Relaxed structures from a DFT study of Y on Ir's site at the intrinsic stacking fault on (111) in Ir (Fm-3m)

They can include metastable forms and reference structures, such as a clean host or a free molecule. Learned potentials proposed many of the starting structures, and made any amorphous part.

A guest at one site (Ir131Y), relaxed in r2SCAN:
132
Lattice="8.1569 -4.7094 0 0 9.4187 0 0 0 24.4309" pbc="T T T"
Ir 5.436 -3.138 2.207
Ir 1.359 -0.785 2.209
Ir 4.08 -0.786 2.21
Ir 6.795 -0.784 2.207
Ir 0 1.57 2.209
Ir 2.719 1.57 2.209
Ir 5.44 1.571 2.207
Ir 1.359 3.927 2.21
Ir 4.08 3.925 2.207
Ir 6.795 3.923 2.21
Ir 0 6.277 2.207
Ir 2.719 6.277 2.207
Ir 6.799 -3.925 4.42
Ir 2.718 -1.568 4.42
Ir 5.438 -1.57 4.427
Ir 1.359 0.785 4.432
Ir 4.076 0.784 4.42
Ir 6.797 0.785 4.425
Ir 0.001 3.138 4.42
Ir 2.718 3.138 4.42
Ir 5.438 3.139 4.427
Ir 1.359 5.495 4.427
Ir 4.078 5.494 4.425
Ir 0.001 7.851 4.42
Ir 6.775 -2.342 6.616
Ir 5.433 0.004 6.648
Ir 8.155 -0.006 6.648
Ir 4.101 2.368 6.616
Ir 6.803 2.356 6.648
Ir 2.72 4.703 6.648
Ir 5.442 4.714 6.648
Ir 1.359 7.038 6.616
Ir 4.072 7.066 6.648
Ir 0 0 6.651
Ir 2.719 0 6.651
Ir 1.359 2.355 6.651
Ir 8.132 -3.125 8.835
Ir 2.743 1.584 8.835
Ir 1.359 8.606 8.835
Ir 5.437 -3.137 8.857
Ir 4.062 -0.776 8.878
Ir 6.794 -0.785 8.857
Ir 5.439 1.573 8.857
Ir 1.359 3.906 8.878
Ir 4.082 3.924 8.857
Ir 6.813 3.934 8.878
Ir 0.002 6.277 8.857
Ir 2.717 6.277 8.857
Ir 5.438 -1.57 11.085
Ir 8.126 -1.516 11.086
Y 1.359 0.785 11.145
Ir 4.14 0.785 11.086
Ir 6.797 0.785 11.083
Ir 5.437 3.139 11.085
Ir 8.126 3.087 11.086
Ir 2.749 3.193 11.086
Ir 1.359 5.495 11.085
Ir 4.078 5.494 11.083
Ir 6.736 5.494 11.086
Ir 2.75 7.796 11.086
Ir 4.06 -0.774 13.331
Ir 6.8 -0.773 13.345
Ir 5.447 1.562 13.345
Ir 8.146 1.566 13.345
Ir 1.359 3.903 13.331
Ir 4.076 3.936 13.345
Ir 6.816 3.935 13.331
Ir 2.73 6.276 13.345
Ir 5.429 6.271 13.345
Ir 8.09 -3.101 13.381
Ir 2.786 1.608 13.381
Ir 1.359 8.557 13.381
Ir 1.359 0.785 15.54
Ir 2.729 -1.57 15.57
Ir 5.439 -1.57 15.558
Ir 4.084 0.776 15.57
Ir 6.797 0.785 15.565
Ir 0.005 3.148 15.57
Ir 2.714 3.148 15.57
Ir 5.437 3.139 15.558
Ir 8.147 3.14 15.57
Ir 1.359 5.495 15.558
Ir 4.078 5.494 15.565
Ir 6.792 5.485 15.57
Ir 4.081 -2.355 17.776
Ir 6.795 -2.354 17.774
Ir 0.001 0.001 17.768
Ir 2.718 0.001 17.768
Ir 5.44 -0.002 17.776
Ir 1.359 2.353 17.768
Ir 4.08 2.356 17.774
Ir 6.795 2.354 17.776
Ir 0.001 4.712 17.776
Ir 2.718 4.712 17.776
Ir 5.436 4.708 17.776
Ir 1.359 7.062 17.774
Ir 5.439 -3.14 19.994
Ir 1.359 -0.784 19.992
Ir 4.078 -0.785 19.993
Ir 6.798 -0.785 19.994
Ir 0.001 1.569 19.992
Ir 2.718 1.569 19.992
Ir 5.437 1.569 19.994
Ir 1.359 3.924 19.993
Ir 4.078 3.924 19.994
Ir 6.798 3.925 19.993
Ir 0 6.28 19.994
Ir 2.719 6.28 19.994
Ir 6.797 -3.925 22.208
Ir 2.719 -1.57 22.208
Ir 5.437 -1.569 22.209
Ir 1.359 0.785 22.206
Ir 4.078 0.785 22.208
Ir 6.797 0.785 22.208
Ir 0 3.14 22.208
Ir 2.719 3.14 22.208
Ir 5.439 3.14 22.209
Ir 1.359 5.493 22.209
Ir 4.078 5.494 22.208
Ir 0 7.849 22.208
Ir 4.078 -2.355 24.424
Ir 6.798 -2.355 24.424
Ir 0.002 0.001 24.422
Ir 2.717 0.001 24.422
Ir 5.438 0 24.424
Ir 1.359 2.352 24.422
Ir 4.078 2.355 24.424
Ir 6.797 2.355 24.424
Ir 0 4.709 24.424
Ir 2.719 4.709 24.424
Ir 5.438 4.709 24.424
Ir 1.359 7.064 24.424

A guest at one site (Ir131Y), relaxed in r2SCAN:
132
Lattice="8.1569 -4.7094 0 0 9.4187 0 0 0 24.4309" pbc="T T T"
Ir 5.438 -3.14 2.206
Ir 1.359 -0.784 2.2
Ir 4.079 -0.784 2.2
Ir 6.798 -0.785 2.207
Ir 0.001 1.569 2.2
Ir 2.719 1.57 2.21
Ir 5.437 1.569 2.2
Ir 1.36 3.924 2.2
Ir 4.078 3.924 2.2
Ir 6.797 3.924 2.207
Ir 0 6.279 2.206
Ir 2.719 6.279 2.207
Ir 6.8 -3.922 4.426
Ir 5.434 -1.569 4.426
Ir 8.138 -1.559 4.393
Ir 1.359 0.784 4.422
Ir 4.079 0.784 4.422
Ir 6.794 0.788 4.426
Ir 2.719 3.14 4.422
Ir 5.456 3.15 4.393
Ir 1.358 5.49 4.426
Ir 4.079 5.49 4.426
Ir 2.719 7.828 4.393
Ir 0.004 7.85 4.426
Ir 6.794 -2.352 6.647
Ir 2.719 -0.036 6.603
Ir 8.153 0.001 6.647
Ir 1.329 2.372 6.603
Ir 4.109 2.372 6.603
Ir 6.801 2.357 6.647
Ir 5.442 4.711 6.647
Ir 1.36 7.06 6.647
Ir 4.078 7.06 6.647
Ir 0.012 0.007 6.664
Ir 5.426 0.007 6.664
Ir 2.719 4.695 6.664
Ir 5.438 -3.14 8.866
Ir 8.109 -3.137 8.874
Ir 4.1 -0.828 8.874
Ir 6.797 -0.785 8.873
Y 2.719 1.57 8.911
Ir 5.486 1.573 8.874
Ir 6.798 3.925 8.873
Ir 1.333 3.965 8.874
Ir 4.105 3.965 8.874
Ir 0 6.279 8.866
Ir 2.719 6.278 8.873
Ir 1.338 8.591 8.874
Ir 6.79 -3.919 11.094
Ir 5.437 -1.579 11.094
Ir 2.719 -1.55 11.086
Ir 6.805 0.791 11.094
Ir 0.017 3.13 11.086
Ir 5.421 3.13 11.086
Ir 1.351 5.498 11.094
Ir 4.087 5.498 11.094
Ir 0.001 7.84 11.094
Ir 1.3 0.751 11.156
Ir 4.137 0.751 11.156
Ir 2.719 3.208 11.156
Ir 5.438 -3.14 13.344
Ir 6.797 -0.785 13.341
Ir 2.719 1.57 13.328
Ir 6.798 3.925 13.341
Ir 0 6.279 13.344
Ir 2.719 6.279 13.341
Ir 8.145 -3.132 13.358
Ir 4.078 -0.799 13.358
Ir 5.45 1.578 13.358
Ir 1.347 3.931 13.358
Ir 4.091 3.931 13.358
Ir 1.36 8.62 13.358
Ir 6.798 -3.924 15.556
Ir 5.437 -1.569 15.556
Ir 8.154 -1.568 15.567
Ir 1.363 0.787 15.556
Ir 4.075 0.787 15.556
Ir 6.797 0.786 15.556
Ir 2.719 3.136 15.556
Ir 5.44 3.141 15.567
Ir 1.359 5.493 15.556
Ir 4.079 5.493 15.556
Ir 0.001 7.849 15.556
Ir 2.719 7.846 15.567
Ir 4.079 -2.354 17.77
Ir 6.797 -2.356 17.77
Ir -0.001 0 17.767
Ir 2.719 0 17.768
Ir 5.439 0 17.767
Ir 1.36 2.355 17.768
Ir 4.078 2.355 17.768
Ir 6.797 2.354 17.77
Ir 0.001 4.71 17.77
Ir 2.719 4.71 17.767
Ir 5.437 4.71 17.77
Ir 1.359 7.065 17.77
Ir 5.438 -3.14 19.987
Ir 1.36 -0.785 19.989
Ir 4.078 -0.785 19.989
Ir 6.797 -0.785 19.989
Ir 0 1.57 19.989
Ir 2.719 1.57 19.988
Ir 5.438 1.57 19.989
Ir 1.359 3.924 19.989
Ir 4.079 3.924 19.989
Ir 6.798 3.925 19.989
Ir 0 6.279 19.987
Ir 2.719 6.278 19.989
Ir 6.798 -3.924 22.205
Ir 2.719 -1.57 22.204
Ir 5.437 -1.57 22.205
Ir 1.361 0.786 22.201
Ir 4.077 0.786 22.201
Ir 6.797 0.785 22.205
Ir 0 3.14 22.204
Ir 2.719 3.138 22.201
Ir 5.438 3.14 22.204
Ir 1.359 5.494 22.205
Ir 4.079 5.494 22.205
Ir 0 7.849 22.205
Ir 6.796 -2.354 24.419
Ir 0 0 24.42
Ir 2.719 0.001 24.419
Ir 5.438 0 24.42
Ir 8.155 0.001 24.419
Ir 1.36 2.354 24.419
Ir 4.078 2.354 24.419
Ir 6.799 2.356 24.419
Ir 2.719 4.71 24.42
Ir 5.439 4.71 24.419
Ir 1.359 7.062 24.419
Ir 4.078 7.062 24.419

A guest at one site (Ir131Y), relaxed in r2SCAN:
132
Lattice="8.1569 -4.7094 0 0 9.4187 0 0 0 24.4309" pbc="T T T"
Ir 5.417 -3.128 2.17
Ir 1.361 -0.786 2.2
Ir 4.076 -0.781 2.207
Ir 6.795 -0.789 2.207
Ir 0 1.571 2.2
Ir 2.74 1.582 2.17
Ir 5.443 1.57 2.207
Ir 1.361 3.92 2.207
Ir 4.081 3.928 2.207
Ir 6.796 3.924 2.2
Ir 0 6.255 2.17
Ir 2.714 6.28 2.207
Ir 6.765 -3.906 4.372
Ir 2.708 -1.564 4.439
Ir 5.435 -1.568 4.425
Ir 1.392 0.804 4.372
Ir 4.081 0.786 4.425
Ir 6.797 0.782 4.425
Ir 0 3.127 4.439
Ir 2.722 3.141 4.425
Ir 5.449 3.146 4.439
Ir 1.359 5.491 4.425
Ir 4.076 5.496 4.425
Ir 0 7.812 4.372
Y 0 0 6.648
Ir 4.077 -2.354 6.66
Ir 6.771 -2.312 6.661
Ir 2.769 0.001 6.661
Ir 5.438 0 6.658
Ir 6.773 2.311 6.661
Ir 1.385 2.398 6.661
Ir 4.079 2.355 6.66
Ir 0 4.708 6.66
Ir 2.719 4.709 6.658
Ir 5.388 4.71 6.661
Ir 1.384 7.02 6.661
Ir 5.448 -3.145 8.869
Ir 1.384 -0.799 8.939
Ir 4.081 -0.787 8.884
Ir 6.798 -0.782 8.884
Ir 0 1.598 8.939
Ir 2.709 1.564 8.869
Ir 5.435 1.569 8.884
Ir 1.359 3.928 8.884
Ir 4.076 3.922 8.884
Ir 6.773 3.91 8.939
Ir 0 6.291 8.869
Ir 2.722 6.278 8.884
Ir 6.791 -3.921 11.107
Ir 2.741 -1.583 11.137
Ir 5.444 -1.569 11.094
Ir 1.366 0.788 11.107
Ir 4.076 0.779 11.094
Ir 6.793 0.79 11.094
Ir 2.712 3.14 11.094
Ir 5.416 3.127 11.137
Ir 0 3.165 11.137
Ir 1.363 5.5 11.094
Ir 4.081 5.488 11.094
Ir 0 7.842 11.107
Ir 5.435 -3.138 13.346
Ir 1.362 -0.786 13.343
Ir 4.08 -0.784 13.346
Ir 6.796 -0.784 13.346
Ir 0 1.573 13.343
Ir 2.722 1.571 13.346
Ir 5.438 1.568 13.346
Ir 1.361 3.925 13.346
Ir 4.077 3.925 13.346
Ir 6.795 3.923 13.343
Ir 0 6.276 13.346
Ir 2.719 6.278 13.346
Ir 6.799 -3.925 15.552
Ir 2.72 -1.57 15.557
Ir 5.44 -1.57 15.554
Ir 1.358 0.784 15.552
Ir 4.077 0.783 15.554
Ir 6.796 0.787 15.554
Ir 0 3.141 15.557
Ir 2.717 3.14 15.554
Ir 5.437 3.139 15.557
Ir 1.36 5.496 15.554
Ir 4.079 5.493 15.554
Ir 0 7.851 15.552
Ir 4.078 -2.354 17.766
Ir 6.797 -2.355 17.765
Ir 0 0 17.761
Ir 2.719 0 17.765
Ir 5.438 0 17.762
Ir 1.36 2.355 17.765
Ir 4.079 2.355 17.766
Ir 6.798 2.354 17.765
Ir 0 4.708 17.766
Ir 2.719 4.709 17.762
Ir 5.438 4.71 17.765
Ir 1.359 7.064 17.765
Ir 5.438 -3.14 19.983
Ir 1.358 -0.784 19.981
Ir 4.079 -0.784 19.985
Ir 6.797 -0.785 19.985
Ir 0 1.568 19.981
Ir 2.719 1.57 19.983
Ir 5.438 1.569 19.985
Ir 1.36 3.924 19.985
Ir 4.078 3.925 19.985
Ir 6.799 3.925 19.981
Ir 0 6.279 19.983
Ir 2.718 6.279 19.985
Ir 6.798 -3.925 22.199
Ir 2.719 -1.57 22.2
Ir 5.436 -1.569 22.198
Ir 1.359 0.784 22.199
Ir 4.081 0.786 22.198
Ir 6.797 0.782 22.198
Ir 0 3.14 22.2
Ir 2.721 3.141 22.198
Ir 5.438 3.139 22.2
Ir 1.359 5.492 22.198
Ir 4.076 5.496 22.198
Ir 0 7.85 22.199
Ir 4.078 -2.354 24.418
Ir 6.798 -2.355 24.41
Ir 0 0 24.42
Ir 2.718 -0.001 24.41
Ir 5.438 0 24.417
Ir 1.358 2.355 24.41
Ir 4.079 2.355 24.418
Ir 6.797 2.356 24.41
Ir 0 4.708 24.418
Ir 2.719 4.709 24.417
Ir 5.439 4.709 24.41
Ir 1.36 7.065 24.41

A guest at one site (Ir131Y), relaxed in r2SCAN:
132
Lattice="8.1569 -4.7094 0 0 9.4187 0 0 0 24.4309" pbc="T T T"
Ir 0.012 0.007 0
Ir 5.426 0.007 0
Ir 2.719 4.696 0
Ir 5.438 -3.14 2.215
Ir 8.106 -3.139 2.215
Ir 4.103 -0.829 2.215
Ir 6.798 -0.785 2.216
Y 2.719 1.57 2.218
Ir 5.488 1.57 2.215
Ir 6.797 3.924 2.216
Ir 1.334 3.968 2.215
Ir 4.104 3.968 2.215
Ir 0 6.279 2.215
Ir 2.719 6.279 2.216
Ir 1.335 8.59 2.215
Ir 2.719 -1.556 4.43
Ir 5.441 -1.572 4.446
Ir 6.801 0.784 4.446
Ir 0.012 3.133 4.43
Ir 5.426 3.133 4.43
Ir 8.154 3.137 4.446
Ir 1.359 5.498 4.446
Ir 4.079 5.498 4.446
Ir 6.794 5.493 4.446
Ir 1.327 0.766 4.497
Ir 4.111 0.766 4.497
Ir 2.719 3.177 4.497
Ir 6.801 -2.359 6.668
Ir 4.08 -2.35 6.668
Ir 2.719 -0.002 6.673
Ir 5.458 -0.012 6.704
Ir 1.358 2.356 6.673
Ir 4.08 2.356 6.673
Ir 6.794 2.351 6.668
Ir 0.005 4.708 6.668
Ir 2.719 4.733 6.704
Ir 5.433 4.708 6.668
Ir 8.137 4.698 6.704
Ir 1.358 7.069 6.668
Ir 5.438 -3.14 8.883
Ir 1.361 -0.785 8.891
Ir 4.077 -0.785 8.891
Ir 6.799 -0.786 8.882
Ir 0.001 1.571 8.891
Ir 2.719 1.57 8.879
Ir 5.437 1.571 8.891
Ir 1.359 3.923 8.891
Ir 4.079 3.923 8.891
Ir 6.796 3.924 8.882
Ir 0 6.279 8.883
Ir 2.719 6.281 8.882
Ir 2.719 -1.57 11.093
Ir 5.44 -1.571 11.096
Ir 1.36 0.785 11.094
Ir 4.077 0.785 11.094
Ir 6.8 0.783 11.096
Ir 0 3.14 11.093
Ir 2.719 3.138 11.094
Ir 5.438 3.14 11.093
Ir 8.154 3.139 11.096
Ir 1.36 5.497 11.096
Ir 4.078 5.497 11.096
Ir 6.795 5.493 11.096
Ir 5.438 -3.14 13.333
Ir 8.156 -3.141 13.335
Ir 4.08 -0.785 13.335
Ir 6.797 -0.784 13.337
Ir 2.719 1.57 13.333
Ir 5.439 1.569 13.335
Ir 1.36 3.926 13.335
Ir 4.078 3.926 13.335
Ir 6.798 3.925 13.337
Ir 0 6.279 13.333
Ir 2.719 6.278 13.337
Ir 1.358 8.634 13.335
Ir 6.797 -3.925 15.546
Ir 2.719 -1.571 15.544
Ir 5.438 -1.57 15.546
Ir 1.361 0.786 15.541
Ir 4.077 0.786 15.541
Ir 6.798 0.785 15.546
Ir -0.001 3.14 15.544
Ir 2.719 3.138 15.541
Ir 5.439 3.14 15.544
Ir 1.36 5.494 15.546
Ir 4.078 5.494 15.546
Ir 0 7.849 15.546
Ir 6.796 -2.353 17.754
Ir 0 0 17.757
Ir 2.719 0.001 17.755
Ir 5.438 0 17.757
Ir 8.155 0 17.754
Ir 1.36 2.354 17.755
Ir 4.078 2.354 17.755
Ir 6.799 2.356 17.754
Ir 2.719 4.709 17.757
Ir 5.44 4.71 17.754
Ir 1.36 7.062 17.754
Ir 4.078 7.062 17.754
Ir 5.438 -3.14 19.977
Ir 1.359 -0.784 19.97
Ir 4.079 -0.784 19.97
Ir 6.796 -0.784 19.978
Ir 0 1.569 19.97
Ir 2.719 1.57 19.982
Ir 5.438 1.569 19.97
Ir 1.36 3.925 19.97
Ir 4.078 3.925 19.97
Ir 6.798 3.925 19.978
Ir 0 6.279 19.977
Ir 2.719 6.278 19.978
Ir 6.801 -3.921 22.197
Ir 5.433 -1.568 22.197
Ir 8.136 -1.558 22.162
Ir 1.358 0.784 22.193
Ir 4.079 0.784 22.193
Ir 6.794 0.789 22.197
Ir 2.719 3.141 22.193
Ir 5.458 3.151 22.162
Ir 1.358 5.489 22.197
Ir 4.08 5.489 22.197
Ir 2.719 7.825 22.162
Ir 0.005 7.85 22.197
Ir 6.795 -2.353 24.415
Ir 2.719 -0.036 24.367
Ir 8.154 0.002 24.415
Ir 1.328 2.373 24.367
Ir 4.11 2.373 24.367
Ir 6.8 2.356 24.415
Ir 5.441 4.711 24.415
Ir 1.359 7.061 24.415
Ir 4.079 7.061 24.415

A guest at one site (Ir131Y), relaxed in r2SCAN:
132
Lattice="8.1569 -4.7094 0 0 9.4187 0 0 0 24.4309" pbc="T T T"
Ir 5.45 -3.146 2.21
Ir 4.081 -0.787 2.226
Ir 6.798 -0.782 2.226
Ir 2.707 1.563 2.21
Ir 5.435 1.569 2.226
Ir 1.359 3.928 2.226
Ir 4.076 3.923 2.226
Ir 0 6.293 2.21
Ir 2.722 6.278 2.226
Ir 1.39 -0.803 2.276
Ir 0 1.606 2.276
Ir 6.766 3.907 2.276
Ir 6.796 -3.923 4.449
Ir 5.443 -1.571 4.443
Ir 1.361 0.786 4.449
Ir 4.075 0.781 4.443
Ir 6.796 0.79 4.443
Ir 2.714 3.139 4.443
Ir 1.361 5.499 4.443
Ir 4.082 5.49 4.443
Ir 0 7.847 4.449
Ir 2.74 -1.582 4.479
Ir 5.417 3.127 4.479
Ir 0 3.164 4.479
Ir 4.078 -2.354 6.667
Ir 6.797 -2.355 6.675
Ir 0 0 6.665
Ir 2.719 0 6.675
Ir 5.438 0 6.669
Ir 1.36 2.354 6.675
Ir 4.079 2.355 6.667
Ir 6.798 2.355 6.675
Ir 0 4.709 6.667
Ir 2.719 4.709 6.669
Ir 5.438 4.71 6.675
Ir 1.359 7.064 6.675
Ir 5.437 -3.139 8.879
Ir 1.359 -0.785 8.881
Ir 4.08 -0.786 8.883
Ir 6.798 -0.782 8.883
Ir 0 1.569 8.881
Ir 2.72 1.57 8.879
Ir 5.436 1.569 8.883
Ir 1.359 3.927 8.883
Ir 4.076 3.923 8.883
Ir 6.798 3.925 8.881
Ir 0 6.278 8.879
Ir 2.721 6.278 8.883
Ir 6.798 -3.925 11.092
Ir 2.718 -1.569 11.091
Ir 5.438 -1.57 11.09
Ir 1.358 0.784 11.092
Ir 4.078 0.784 11.09
Ir 6.797 0.785 11.09
Ir 0 3.139 11.091
Ir 2.719 3.14 11.09
Ir 5.439 3.14 11.091
Ir 1.36 5.495 11.09
Ir 4.078 5.494 11.09
Ir 0 7.85 11.092
Ir 5.439 -3.14 13.33
Ir 1.358 -0.784 13.33
Ir 4.078 -0.784 13.332
Ir 6.797 -0.785 13.332
Ir 0 1.569 13.33
Ir 2.718 1.569 13.33
Ir 5.438 1.57 13.332
Ir 1.36 3.924 13.332
Ir 4.078 3.925 13.332
Ir 6.798 3.925 13.33
Ir 0 6.28 13.33
Ir 2.719 6.279 13.332
Ir 6.798 -3.925 15.54
Ir 2.72 -1.57 15.542
Ir 5.436 -1.569 15.539
Ir 1.359 0.785 15.54
Ir 4.08 0.786 15.539
Ir 6.798 0.782 15.539
Ir 0 3.14 15.542
Ir 2.721 3.141 15.539
Ir 5.437 3.139 15.542
Ir 1.359 5.492 15.539
Ir 4.076 5.496 15.539
Ir 0 7.85 15.54
Ir 6.798 -2.355 17.746
Ir 2.719 0 17.746
Ir 1.359 2.355 17.746
Ir 6.797 2.355 17.746
Ir 5.438 4.709 17.746
Ir 1.36 7.064 17.746
Ir 4.079 -2.355 17.754
Ir 0 0 17.757
Ir 5.438 0 17.753
Ir 4.078 2.354 17.754
Ir 0 4.71 17.754
Ir 2.719 4.709 17.753
Ir 5.417 -3.127 19.942
Ir 2.74 1.582 19.942
Ir 0 6.255 19.942
Ir 1.361 -0.786 19.972
Ir 4.075 -0.781 19.978
Ir 6.796 -0.79 19.978
Ir 0 1.572 19.972
Ir 5.443 1.571 19.978
Ir 1.361 3.92 19.978
Ir 4.082 3.928 19.978
Ir 6.796 3.923 19.972
Ir 2.714 6.28 19.978
Ir 6.766 -3.907 22.145
Ir 1.39 0.803 22.145
Ir 0 7.813 22.145
Ir 2.707 -1.563 22.211
Ir 5.435 -1.569 22.195
Ir 4.081 0.787 22.195
Ir 6.798 0.782 22.195
Ir 0 3.126 22.211
Ir 2.722 3.141 22.195
Ir 5.45 3.146 22.211
Ir 1.359 5.491 22.195
Ir 4.076 5.496 22.195
Ir 4.078 -2.355 24.426
Ir 6.772 -2.311 24.426
Y 0 0 24.426
Ir 2.77 0 24.426
Ir 5.438 0 24.426
Ir 6.772 2.311 24.426
Ir 1.385 2.399 24.426
Ir 4.078 2.355 24.426
Ir 0 4.709 24.426
Ir 2.719 4.709 24.426
Ir 5.387 4.709 24.426
Ir 1.385 7.02 24.426
